Relaxed structures from a DFT study of 2,2,6,6-tetramethyl-3,5-heptanedione (enol) adsorbed on TiN(111), with a full layer of O in the places of the next N

They can include metastable forms and reference structures, such as a clean host or a free molecule. Learned potentials proposed many of the starting structures, and made any amorphous part.

A slab (C11H20N57O40Ti76), relaxed in r2SCAN+rVV10 with the first 76 atoms held:
204
Lattice="13.0203 0 0 -6.5102 11.2759 0 0 0 33" pbc="T T F"
O 1.713 0.198 5
O 6.853 0.791 5
O 11.992 1.385 5
O 4.112 1.978 5
O 9.251 2.572 5
O 1.371 3.165 5
O 6.51 3.759 5
O -1.371 4.352 5
O 3.769 4.946 5
O 8.909 5.539 5
O 1.028 6.133 5
O 6.168 6.726 5
O -1.713 7.319 5
O 3.426 7.913 5
O -4.454 8.506 5
O 0.685 9.1 5
O 5.825 9.693 5
O -2.056 10.287 5
O 3.084 10.88 5
Ti 3.426 0.396 5.95
Ti 8.566 0.989 5.95
Ti 0.685 1.583 5.95
Ti 5.825 2.176 5.95
Ti 10.964 2.769 5.95
Ti 3.084 3.363 5.95
Ti 8.223 3.957 5.95
Ti 0.343 4.55 5.95
Ti 5.482 5.143 5.95
Ti -2.398 5.737 5.95
Ti 2.741 6.33 5.95
Ti 7.881 6.924 5.95
Ti 0 7.517 5.95
Ti 5.14 8.111 5.95
Ti -2.741 8.704 5.95
Ti 2.398 9.298 5.95
Ti -5.482 9.891 5.95
Ti -0.343 10.485 5.95
Ti 4.797 11.078 5.95
N 0 0 7.17
N 5.14 0.594 7.17
N 10.279 1.187 7.17
N 2.398 1.78 7.17
N 7.538 2.374 7.17
N -0.343 2.967 7.17
N 4.797 3.561 7.17
N 9.937 4.154 7.17
N 2.056 4.748 7.17
N 7.195 5.341 7.17
N -0.685 5.935 7.17
N 4.454 6.528 7.17
N -3.426 7.122 7.17
N 1.713 7.715 7.17
N 6.853 8.309 7.17
N -1.028 8.902 7.17
N 4.112 9.495 7.17
N -3.769 10.089 7.17
N 1.371 10.682 7.17
Ti 1.713 0.198 8.389
Ti 6.853 0.791 8.389
Ti 11.992 1.385 8.389
Ti 4.112 1.978 8.389
Ti 9.251 2.572 8.389
Ti 1.371 3.165 8.389
Ti 6.51 3.759 8.389
Ti -1.371 4.352 8.389
Ti 3.769 4.946 8.389
Ti 8.909 5.539 8.389
Ti 1.028 6.133 8.389
Ti 6.168 6.726 8.389
Ti -1.713 7.319 8.389
Ti 3.426 7.913 8.389
Ti -4.454 8.506 8.389
Ti 0.685 9.1 8.389
Ti 5.825 9.693 8.389
Ti -2.056 10.287 8.389
Ti 3.084 10.88 8.389
N 3.418 0.399 9.612
N 8.549 0.986 9.597
N 0.686 1.582 9.609
N 5.824 2.176 9.607
N 10.973 2.769 9.611
N 3.08 3.354 9.613
N 8.229 3.954 9.61
N 0.345 4.539 9.609
N 5.479 5.138 9.612
N -2.399 5.734 9.607
N 2.749 6.346 9.597
N 7.88 6.928 9.611
N -0.002 7.51 9.61
N 5.141 8.112 9.606
N -2.729 8.691 9.598
N 2.407 9.298 9.609
N -5.486 9.898 9.613
N -0.348 10.491 9.612
N 4.807 11.084 9.609
Ti 5.111 0.605 10.825
Ti 10.239 1.182 10.784
Ti 7.53 2.373 10.816
Ti 4.783 3.546 10.833
Ti 9.951 4.147 10.832
Ti 2.075 4.784 10.782
Ti 7.197 5.339 10.793
Ti -0.678 5.906 10.814
Ti 4.46 6.537 10.815
Ti -3.419 7.115 10.817
Ti 1.708 7.719 10.812
Ti 6.85 8.322 10.829
Ti -1.018 8.901 10.815
Ti 4.136 9.515 10.82
Ti -3.744 10.053 10.782
Ti 1.369 10.674 10.812
Ti 0.017 0.039 10.874
Ti 2.357 1.773 10.877
Ti -0.316 2.932 10.874
N 1.747 0.153 12.018
N 11.941 1.378 12.016
N 1.395 3.21 12.016
N 1.039 6.134 12.05
N 3.079 10.886 12.047
N 6.844 0.79 12.058
N 4.117 1.976 12.06
N 9.249 2.563 12.051
N 6.51 3.758 12.06
N -1.372 4.354 12.052
N 3.764 4.952 12.053
N 8.908 5.535 12.059
N 6.17 6.725 12.059
N -1.709 7.312 12.057
N 3.433 7.914 12.056
N -4.441 8.507 12.054
N 0.684 9.099 12.059
N 5.825 9.686 12.055
N -2.06 10.275 12.056
Ti 3.393 0.395 13.223
Ti 10.983 2.734 13.213
Ti 3.05 3.35 13.218
Ti 0.365 4.525 13.2
Ti -5.466 9.917 13.21
Ti 4.811 11.108 13.208
Ti 8.607 0.993 13.3
Ti 5.798 2.167 13.346
Ti 8.233 3.953 13.298
Ti 5.486 5.134 13.295
Ti -2.374 5.71 13.326
Ti 2.736 6.296 13.33
Ti 7.88 6.92 13.294
Ti -0.001 7.509 13.294
Ti 5.153 8.142 13.343
Ti -2.765 8.731 13.34
Ti 2.406 9.292 13.279
Ti -0.334 10.489 13.301
O 5.147 0.587 14.228
O 7.533 2.366 14.228
O 4.803 3.562 14.224
O 9.939 4.154 14.228
O 2.054 4.746 14.238
O 7.197 5.339 14.23
O -0.683 5.933 14.227
O 4.455 6.535 14.226
O -3.416 7.117 14.226
O 1.718 7.711 14.228
O 6.854 8.301 14.223
O -1.03 8.898 14.229
O 4.106 9.491 14.222
O -3.772 10.089 14.245
O 1.374 10.683 14.23
O 10.285 1.182 14.255
O 2.417 1.781 14.399
O -0.348 2.982 14.364
O 6.508 11.255 14.364
Ti 0.678 1.585 14.865
H 8.39 1.034 16.31
H 1.352 3.963 16.292
H -1.131 4.622 16.342
H 2.619 9.832 16.371
H 5.801 11.212 16.645
O 0.267 1.464 16.76
O 4.935 10.835 16.909
C 8.34 1.002 17.397
C 1.342 3.871 17.379
C -1.044 4.638 17.427
C 10.746 0.454 17.547
C -0.531 2.203 17.48
C 2.556 9.878 17.457
H 7.339 0.669 17.679
H 2.071 3.115 17.676
H -0.674 5.623 17.72
H 8.484 2.015 17.777
H 1.675 4.835 17.765
H 1.541 9.608 17.75
C 11.241 1.722 17.851
C -0.052 3.571 17.925
H -2.038 4.506 17.857
H 3.247 9.142 17.869
C 9.37 0.011 17.969
H 10.6 2.377 18.418
C 9.309 0.029 19.508
C -0.006 3.578 19.465
H 0.683 2.821 19.843
H 0.344 4.556 19.799
H 1.809 10.967 19.819
H 9.468 1.029 19.912
H -0.989 3.402 19.902
H 3.542 10.632 19.941

A slab (C11H20N57O40Ti76), relaxed in r2SCAN+rVV10 with the first 76 atoms held:
204
Lattice="13.0203 0 0 -6.5102 11.2759 0 0 0 33" pbc="T T F"
O 1.713 0.198 5
O 6.853 0.791 5
O 11.992 1.385 5
O 4.112 1.978 5
O 9.251 2.572 5
O 1.371 3.165 5
O 6.51 3.759 5
O -1.371 4.352 5
O 3.769 4.946 5
O 8.909 5.539 5
O 1.028 6.133 5
O 6.168 6.726 5
O -1.713 7.319 5
O 3.426 7.913 5
O -4.454 8.506 5
O 0.685 9.1 5
O 5.825 9.693 5
O -2.056 10.287 5
O 3.084 10.88 5
Ti 3.426 0.396 5.95
Ti 8.566 0.989 5.95
Ti 0.685 1.583 5.95
Ti 5.825 2.176 5.95
Ti 10.964 2.769 5.95
Ti 3.084 3.363 5.95
Ti 8.223 3.957 5.95
Ti 0.343 4.55 5.95
Ti 5.482 5.143 5.95
Ti -2.398 5.737 5.95
Ti 2.741 6.33 5.95
Ti 7.881 6.924 5.95
Ti 0 7.517 5.95
Ti 5.14 8.111 5.95
Ti -2.741 8.704 5.95
Ti 2.398 9.298 5.95
Ti -5.482 9.891 5.95
Ti -0.343 10.485 5.95
Ti 4.797 11.078 5.95
N 0 0 7.17
N 5.14 0.594 7.17
N 10.279 1.187 7.17
N 2.398 1.78 7.17
N 7.538 2.374 7.17
N -0.343 2.967 7.17
N 4.797 3.561 7.17
N 9.937 4.154 7.17
N 2.056 4.748 7.17
N 7.195 5.341 7.17
N -0.685 5.935 7.17
N 4.454 6.528 7.17
N -3.426 7.122 7.17
N 1.713 7.715 7.17
N 6.853 8.309 7.17
N -1.028 8.902 7.17
N 4.112 9.495 7.17
N -3.769 10.089 7.17
N 1.371 10.682 7.17
Ti 1.713 0.198 8.389
Ti 6.853 0.791 8.389
Ti 11.992 1.385 8.389
Ti 4.112 1.978 8.389
Ti 9.251 2.572 8.389
Ti 1.371 3.165 8.389
Ti 6.51 3.759 8.389
Ti -1.371 4.352 8.389
Ti 3.769 4.946 8.389
Ti 8.909 5.539 8.389
Ti 1.028 6.133 8.389
Ti 6.168 6.726 8.389
Ti -1.713 7.319 8.389
Ti 3.426 7.913 8.389
Ti -4.454 8.506 8.389
Ti 0.685 9.1 8.389
Ti 5.825 9.693 8.389
Ti -2.056 10.287 8.389
Ti 3.084 10.88 8.389
N 3.436 0.396 9.61
N 8.562 0.981 9.614
N 0.689 1.581 9.61
N 5.826 2.165 9.61
N 10.959 2.763 9.611
N 3.084 3.36 9.607
N 8.23 3.972 9.598
N 0.341 4.554 9.61
N 5.481 5.137 9.612
N -2.398 5.737 9.607
N 2.753 6.316 9.598
N 7.889 6.924 9.61
N -0.004 7.525 9.612
N 5.134 8.117 9.612
N -2.732 8.711 9.609
N 2.39 9.302 9.611
N -5.499 9.887 9.596
N -0.342 10.483 9.609
N 4.794 11.078 9.607
Ti 10.266 1.172 10.835
Ti 2.412 1.773 10.829
Ti 7.555 2.411 10.785
Ti -0.345 2.968 10.791
Ti 4.803 3.533 10.816
Ti 9.942 4.161 10.815
Ti 2.063 4.739 10.818
Ti 7.193 5.346 10.817
Ti -0.689 5.95 10.827
Ti 4.463 6.529 10.81
Ti -3.402 7.143 10.82
Ti 1.738 7.68 10.779
Ti 6.851 8.298 10.813
Ti 4.082 9.507 10.826
Ti -3.81 10.087 10.784
Ti 6.502 11.273 10.813
Ti 5.168 0.558 10.873
Ti -1.013 8.941 10.875
Ti 1.328 10.676 10.877
N 1.711 0.187 12.046
N 6.876 0.837 12.019
N 1.04 6.132 12.049
N 0.719 9.056 12.014
N -2.108 10.28 12.015
N 11.988 1.384 12.058
N 4.109 1.982 12.054
N 9.244 2.578 12.057
N 1.371 3.164 12.055
N 6.522 3.758 12.055
N -1.368 4.349 12.058
N 3.773 4.938 12.058
N 8.913 5.543 12.059
N 6.168 6.726 12.062
N -1.715 7.314 12.051
N 3.423 7.901 12.054
N -4.46 8.509 12.051
N 5.815 9.693 12.057
N 3.087 10.878 12.061
Ti 3.446 0.361 13.21
Ti 8.528 0.973 13.222
Ti 5.848 2.147 13.21
Ti 0.015 7.539 13.199
Ti -2.729 8.734 13.209
Ti 2.364 9.297 13.221
Ti 0.69 1.58 13.27
Ti 10.966 2.76 13.301
Ti 3.107 3.333 13.346
Ti 8.215 3.915 13.34
Ti 0.336 4.545 13.295
Ti 5.48 5.136 13.29
Ti -2.387 5.763 13.321
Ti 2.721 6.355 13.331
Ti 7.893 6.92 13.305
Ti 5.147 8.113 13.3
Ti -5.441 9.9 13.3
Ti 4.77 11.068 13.348
O 10.287 1.187 14.226
O 2.393 1.781 14.218
O 7.534 2.368 14.247
O -0.342 2.965 14.231
O 4.795 3.561 14.226
O 9.937 4.159 14.227
O 2.064 4.742 14.225
O 7.202 5.338 14.228
O -0.682 5.93 14.222
O 4.449 6.525 14.227
O -3.426 7.119 14.231
O 1.709 7.712 14.239
O 6.855 8.31 14.229
O 4.117 9.489 14.229
O 6.504 11.268 14.228
O -3.764 10.09 14.255
O 5.132 0.606 14.364
O -1.029 8.883 14.364
O 1.384 10.677 14.403
Ti -0.354 10.473 14.877
H -1.479 7.103 16.313
H 0.803 8.292 16.298
H 7.325 9.783 16.313
H 0.977 1.099 16.355
H 4.398 0.475 16.646
O -0.815 10.486 16.767
O 3.468 0.652 16.907
C 0.93 1.046 17.441
C -1.396 7.094 17.399
C 0.762 8.37 17.386
C 7.268 9.82 17.4
C -1.435 9.581 17.475
C -3.527 10.896 17.538
H -0.118 1.086 17.738
H -0.82 6.211 17.685
H 1.301 9.266 17.697
H 6.218 9.929 17.678
H 1.44 1.921 17.845
H -2.398 6.997 17.821
H 1.296 7.499 17.77
H 7.628 8.868 17.794
C -2.763 9.769 17.838
C -0.669 8.349 17.916
C -4.968 11.021 17.959
H -3.246 8.983 18.396
C -0.639 8.335 19.456
C -5.02 11 19.499
H -0.086 7.455 19.787
H -0.139 9.223 19.85
H -6.061 11.104 19.811
H 2.059 0.553 19.925
H -1.642 8.286 19.883
H -4.635 10.066 19.91

A slab (C11H20N57O40Ti76), relaxed in r2SCAN+rVV10 with the first 76 atoms held:
204
Lattice="13.0203 0 0 -6.5102 11.2759 0 0 0 33" pbc="T T F"
O 1.713 0.198 5
O 6.853 0.791 5
O 11.992 1.385 5
O 4.112 1.978 5
O 9.251 2.572 5
O 1.371 3.165 5
O 6.51 3.759 5
O -1.371 4.352 5
O 3.769 4.946 5
O 8.909 5.539 5
O 1.028 6.133 5
O 6.168 6.726 5
O -1.713 7.319 5
O 3.426 7.913 5
O -4.454 8.506 5
O 0.685 9.1 5
O 5.825 9.693 5
O -2.056 10.287 5
O 3.084 10.88 5
Ti 3.426 0.396 5.95
Ti 8.566 0.989 5.95
Ti 0.685 1.583 5.95
Ti 5.825 2.176 5.95
Ti 10.964 2.769 5.95
Ti 3.084 3.363 5.95
Ti 8.223 3.957 5.95
Ti 0.343 4.55 5.95
Ti 5.482 5.143 5.95
Ti -2.398 5.737 5.95
Ti 2.741 6.33 5.95
Ti 7.881 6.924 5.95
Ti 0 7.517 5.95
Ti 5.14 8.111 5.95
Ti -2.741 8.704 5.95
Ti 2.398 9.298 5.95
Ti -5.482 9.891 5.95
Ti -0.343 10.485 5.95
Ti 4.797 11.078 5.95
N 0 0 7.17
N 5.14 0.594 7.17
N 10.279 1.187 7.17
N 2.398 1.78 7.17
N 7.538 2.374 7.17
N -0.343 2.967 7.17
N 4.797 3.561 7.17
N 9.937 4.154 7.17
N 2.056 4.748 7.17
N 7.195 5.341 7.17
N -0.685 5.935 7.17
N 4.454 6.528 7.17
N -3.426 7.122 7.17
N 1.713 7.715 7.17
N 6.853 8.309 7.17
N -1.028 8.902 7.17
N 4.112 9.495 7.17
N -3.769 10.089 7.17
N 1.371 10.682 7.17
Ti 1.713 0.198 8.389
Ti 6.853 0.791 8.389
Ti 11.992 1.385 8.389
Ti 4.112 1.978 8.389
Ti 9.251 2.572 8.389
Ti 1.371 3.165 8.389
Ti 6.51 3.759 8.389
Ti -1.371 4.352 8.389
Ti 3.769 4.946 8.389
Ti 8.909 5.539 8.389
Ti 1.028 6.133 8.389
Ti 6.168 6.726 8.389
Ti -1.713 7.319 8.389
Ti 3.426 7.913 8.389
Ti -4.454 8.506 8.389
Ti 0.685 9.1 8.389
Ti 5.825 9.693 8.389
Ti -2.056 10.287 8.389
Ti 3.084 10.88 8.389
N 3.416 0.399 9.61
N 8.55 0.985 9.598
N 0.685 1.581 9.609
N 5.824 2.177 9.606
N 10.973 2.769 9.612
N 3.079 3.355 9.612
N 8.228 3.954 9.611
N 0.344 4.539 9.608
N 5.478 5.139 9.61
N -2.398 5.734 9.607
N 2.749 6.347 9.597
N 7.879 6.929 9.613
N -0.002 7.51 9.61
N 5.141 8.111 9.607
N -2.731 8.69 9.597
N 2.407 9.3 9.611
N -5.487 9.898 9.613
N -0.347 10.491 9.611
N 4.806 11.084 9.611
Ti 5.109 0.604 10.818
Ti 10.239 1.183 10.784
Ti 7.531 2.371 10.816
Ti 4.783 3.547 10.831
Ti 9.95 4.149 10.829
Ti 2.071 4.786 10.783
Ti 7.194 5.339 10.794
Ti -0.678 5.905 10.817
Ti 4.46 6.535 10.817
Ti -3.419 7.112 10.817
Ti 1.709 7.721 10.813
Ti 6.848 8.325 10.832
Ti -1.021 8.905 10.811
Ti 4.138 9.514 10.822
Ti -3.746 10.051 10.782
Ti 1.367 10.674 10.815
Ti 0.016 0.039 10.879
Ti 2.357 1.775 10.872
Ti -0.315 2.932 10.873
N 1.743 0.152 12.015
N 11.942 1.377 12.018
N 1.392 3.212 12.015
N 1.04 6.132 12.05
N 6.845 0.79 12.058
N 4.117 1.977 12.052
N 9.246 2.558 12.054
N 6.508 3.76 12.059
N -1.373 4.355 12.054
N 3.764 4.954 12.052
N 8.908 5.535 12.059
N 6.169 6.724 12.061
N -1.712 7.312 12.056
N 3.432 7.918 12.058
N -4.443 8.507 12.054
N 0.687 9.101 12.058
N 5.825 9.688 12.059
N -2.058 10.273 12.05
N 3.078 10.888 12.056
Ti 3.399 0.389 13.199
Ti 10.987 2.736 13.208
Ti 3.05 3.36 13.206
Ti 0.366 4.524 13.21
Ti -5.472 9.92 13.22
Ti 4.82 11.106 13.219
Ti 8.61 0.996 13.337
Ti 5.797 2.166 13.333
Ti 8.232 3.956 13.293
Ti 5.483 5.134 13.3
Ti -2.373 5.708 13.341
Ti 2.731 6.292 13.322
Ti 7.877 6.92 13.292
Ti -0.002 7.514 13.273
Ti 5.153 8.137 13.34
Ti -2.763 8.727 13.335
Ti 2.409 9.29 13.3
Ti -0.34 10.489 13.296
O 5.139 0.59 14.228
O 10.285 1.187 14.247
O 7.53 2.365 14.226
O 4.799 3.558 14.227
O 9.935 4.155 14.223
O 7.195 5.337 14.23
O -0.685 5.937 14.223
O 4.452 6.532 14.23
O -3.416 7.117 14.226
O 1.718 7.714 14.223
O 6.856 8.299 14.224
O -1.032 8.898 14.229
O 4.106 9.49 14.227
O -3.767 10.091 14.24
O 1.371 10.684 14.228
O 2.051 4.742 14.253
O 2.417 1.778 14.363
O -0.356 2.976 14.363
O 6.508 11.255 14.395
Ti 0.697 1.583 14.863
H 4.048 2.088 16.334
H -3.946 11.269 16.308
H 0.162 6.803 16.386
H -0.305 3.47 16.657
H 1.9 6.687 16.683
O 0.747 1.966 16.762
O -0.373 4.367 17.041
C 0.938 6.92 17.142
C 2.52 0.009 17.398
C 4.092 1.967 17.416
H 0.958 7.961 17.47
H 4.898 1.266 17.644
C 1.66 2.36 17.597
H -3.204 10.611 17.741
H -4.952 10.878 17.715
C 0.643 4.602 17.832
H 4.337 2.933 17.861
C 2.77 1.4 17.976
C 1.611 3.65 18.127
H -1.503 6.243 18.189
C 0.66 6.012 18.358
H 2.396 3.936 18.806
C -0.723 6.346 18.941
H 2.74 6.079 19.012
H -0.713 7.38 19.29
C 1.738 6.23 19.416
C 2.857 1.302 19.509
H 3.656 0.605 19.767
H -0.963 5.7 19.788
H 1.683 7.262 19.764
H 1.925 0.927 19.935
H 3.089 2.26 19.972
H 1.601 5.577 20.282

A slab (C11H20N57O40Ti76), relaxed in r2SCAN+rVV10 with the first 76 atoms held:
204
Lattice="13.0203 0 0 -6.5102 11.2759 0 0 0 33" pbc="T T F"
O 1.713 0.198 5
O 6.853 0.791 5
O 11.992 1.385 5
O 4.112 1.978 5
O 9.251 2.572 5
O 1.371 3.165 5
O 6.51 3.759 5
O -1.371 4.352 5
O 3.769 4.946 5
O 8.909 5.539 5
O 1.028 6.133 5
O 6.168 6.726 5
O -1.713 7.319 5
O 3.426 7.913 5
O -4.454 8.506 5
O 0.685 9.1 5
O 5.825 9.693 5
O -2.056 10.287 5
O 3.084 10.88 5
Ti 3.426 0.396 5.95
Ti 8.566 0.989 5.95
Ti 0.685 1.583 5.95
Ti 5.825 2.176 5.95
Ti 10.964 2.769 5.95
Ti 3.084 3.363 5.95
Ti 8.223 3.957 5.95
Ti 0.343 4.55 5.95
Ti 5.482 5.143 5.95
Ti -2.398 5.737 5.95
Ti 2.741 6.33 5.95
Ti 7.881 6.924 5.95
Ti 0 7.517 5.95
Ti 5.14 8.111 5.95
Ti -2.741 8.704 5.95
Ti 2.398 9.298 5.95
Ti -5.482 9.891 5.95
Ti -0.343 10.485 5.95
Ti 4.797 11.078 5.95
N 0 0 7.17
N 5.14 0.594 7.17
N 10.279 1.187 7.17
N 2.398 1.78 7.17
N 7.538 2.374 7.17
N -0.343 2.967 7.17
N 4.797 3.561 7.17
N 9.937 4.154 7.17
N 2.056 4.748 7.17
N 7.195 5.341 7.17
N -0.685 5.935 7.17
N 4.454 6.528 7.17
N -3.426 7.122 7.17
N 1.713 7.715 7.17
N 6.853 8.309 7.17
N -1.028 8.902 7.17
N 4.112 9.495 7.17
N -3.769 10.089 7.17
N 1.371 10.682 7.17
Ti 1.713 0.198 8.389
Ti 6.853 0.791 8.389
Ti 11.992 1.385 8.389
Ti 4.112 1.978 8.389
Ti 9.251 2.572 8.389
Ti 1.371 3.165 8.389
Ti 6.51 3.759 8.389
Ti -1.371 4.352 8.389
Ti 3.769 4.946 8.389
Ti 8.909 5.539 8.389
Ti 1.028 6.133 8.389
Ti 6.168 6.726 8.389
Ti -1.713 7.319 8.389
Ti 3.426 7.913 8.389
Ti -4.454 8.506 8.389
Ti 0.685 9.1 8.389
Ti 5.825 9.693 8.389
Ti -2.056 10.287 8.389
Ti 3.084 10.88 8.389
N 3.427 0.392 9.607
N 8.574 1.006 9.597
N 0.683 1.587 9.612
N 5.823 2.169 9.61
N 10.966 2.77 9.607
N 3.094 3.348 9.597
N 8.232 3.958 9.611
N 0.338 4.556 9.613
N 5.478 5.15 9.611
N -2.389 5.743 9.611
N 2.731 6.334 9.61
N 7.865 6.92 9.598
N 0 7.516 9.609
N 5.138 8.112 9.606
N -2.732 8.704 9.612
N 2.393 9.29 9.612
N -5.477 9.889 9.611
N -0.342 10.473 9.609
N 4.793 11.073 9.611
Ti 5.147 0.564 10.818
Ti 10.285 1.193 10.816
Ti 2.406 1.77 10.817
Ti 7.534 2.38 10.812
Ti -0.348 2.983 10.832
Ti 4.804 3.563 10.81
Ti 9.963 4.173 10.821
Ti 2.079 4.71 10.781
Ti 7.192 5.333 10.815
Ti 4.424 6.539 10.818
Ti -3.466 7.118 10.785
Ti 6.846 8.305 10.816
Ti 4.097 9.482 10.832
Ti -3.756 10.084 10.83
Ti 1.386 10.72 10.784
Ti 6.509 11.273 10.793
Ti -0.67 5.974 10.878
Ti 1.671 7.71 10.873
Ti -1 8.867 10.874
N 6.864 0.79 12.05
N 3.767 4.932 12.05
N 1.058 6.086 12.014
N -1.763 7.311 12.018
N 0.707 9.147 12.016
N 1.713 0.194 12.059
N 11.994 1.383 12.061
N 4.113 1.97 12.056
N 9.257 2.577 12.058
N 1.382 3.165 12.053
N 6.512 3.76 12.057
N -1.371 4.346 12.058
N 8.903 5.547 12.055
N 6.16 6.725 12.058
N 3.432 7.911 12.053
N -4.458 8.493 12.054
N 5.823 9.694 12.059
N -2.058 10.29 12.055
N 3.079 10.887 12.053
Ti 0.353 4.577 13.218
Ti -2.376 5.765 13.218
Ti 2.714 6.324 13.2
Ti -2.717 8.671 13.21
Ti 2.364 9.293 13.209
Ti -0.319 10.458 13.212
Ti 3.454 0.367 13.343
Ti 8.556 0.95 13.319
Ti 0.682 1.579 13.292
Ti 5.823 2.172 13.274
Ti 10.978 2.795 13.341
Ti 3.063 3.385 13.334
Ti 8.235 3.95 13.3
Ti 5.486 5.147 13.294
Ti 7.924 6.931 13.336
Ti 5.111 8.101 13.334
Ti -5.474 9.891 13.293
Ti 4.798 11.069 13.301
O 5.142 0.598 14.227
O 10.277 1.191 14.231
O 2.409 1.776 14.226
O 7.543 2.374 14.221
O -0.34 2.958 14.223
O 4.793 3.557 14.228
O 9.931 4.148 14.226
O 2.058 4.748 14.238
O 7.196 5.343 14.228
O 4.454 6.524 14.227
O -3.421 7.121 14.247
O 6.845 8.299 14.226
O 4.114 9.492 14.228
O -3.771 10.09 14.223
O 6.509 11.272 14.23
O 1.367 10.677 14.253
O -0.689 5.91 14.392
O 1.73 7.709 14.366
O -1.041 8.913 14.366
Ti 0.008 7.514 14.861
H 1.709 5.767 16.308
H 6.349 1.443 16.391
H 3.377 7.698 16.385
H 8.077 1.211 16.675
H -0.87 9.444 16.678
O 0.061 7.882 16.762
C 7.136 1.511 17.139
O -0.864 10.348 17.053
C 1.642 5.774 17.397
H 7.228 2.551 17.458
C 3.388 7.576 17.468
C 0.996 8.188 17.61
H 2.355 5.026 17.745
H 0.64 5.454 17.689
H 4.122 6.805 17.712
C 0.167 10.504 17.845
H 3.71 8.515 17.919
C 2.009 7.13 17.997
C 1.053 9.476 18.145
H 4.666 1.021 18.219
C 6.809 0.633 18.364
H 1.854 9.695 18.83
H 8.895 0.543 18.994
C 5.461 1.071 18.962
H 5.55 2.103 19.304
C 7.912 0.774 19.409
C 2.055 7.01 19.53
H 7.938 1.81 19.75
H 5.185 0.449 19.816
H 2.778 6.238 19.797
H 1.082 6.721 19.933
H 2.366 7.939 20.008
H 7.736 0.139 20.28
